Relaxed structures from a DFT study of gaseous Se(OEt)2; name: diethoxoselenium

They can include metastable forms and fragments. An ion may have rearranged or come apart. Learned potentials proposed many of the starting structures.

The neutral form of Se(OEt)2 (4 C, 10 H, 2 O and 1 Se atoms, singlet), relaxed in ωB97X-D3(BJ):
17
pbc="F F F"
Se 0.603 -0.933 1.787
C 1.099 2.826 0.378
C 1.437 1.365 0.603
O 0.397 0.787 1.411
H 0.132 2.927 -0.138
H 1.037 3.363 1.337
H 1.875 3.304 -0.24
H 2.407 1.252 1.118
H 1.497 0.821 -0.355
C -1.452 -2.277 -1.427
C -1.255 -1.651 -0.06
O 0.154 -1.642 0.226
H -0.925 -1.696 -2.2
H -2.523 -2.302 -1.68
H -1.064 -3.307 -1.444
H -1.783 -2.222 0.723
H -1.636 -0.616 -0.039

The cation of Se(OEt)2 (4 C, 10 H, 2 O and 1 Se atoms, charge +1, doublet), relaxed in ωB97X-D3(BJ):
17
pbc="F F F"
Se 0.856 -1.135 0.08
C 2.665 1.284 0.703
C 1.257 1.581 0.24
O 0.333 0.447 0.465
H 2.685 0.99 1.764
H 3.154 0.504 0.094
H 3.274 2.194 0.593
H 1.2 1.828 -0.831
H 0.786 2.386 0.819
C -2.221 -1.051 -1.224
C -1.926 -1.404 0.214
O -0.57 -1.995 0.352
H -1.578 -0.233 -1.586
H -3.264 -0.705 -1.293
H -2.108 -1.927 -1.88
H -2.559 -2.217 0.592
H -1.985 -0.547 0.897

The anion of Se(OEt)2 (4 C, 10 H, 2 O and 1 Se atoms, charge -1, doublet), relaxed in ωB97X-D3(BJ):
17
pbc="F F F"
Se 0.225 1.487 -1.013
C 1.214 -1.966 -1.24
C 0.595 -1.046 -2.296
O 1.134 0.236 -2.269
H 0.797 -2.989 -1.294
H 1.018 -1.559 -0.235
H 2.307 -2.023 -1.376
H 0.761 -1.492 -3.303
H -0.508 -1.021 -2.138
C -0.644 0.797 2.409
C -1.276 1.769 1.41
O -0.327 2.442 0.646
H 0.053 1.332 3.076
H -1.409 0.292 3.027
H -0.07 0.029 1.864
H -1.981 1.2 0.762
H -1.889 2.512 1.97
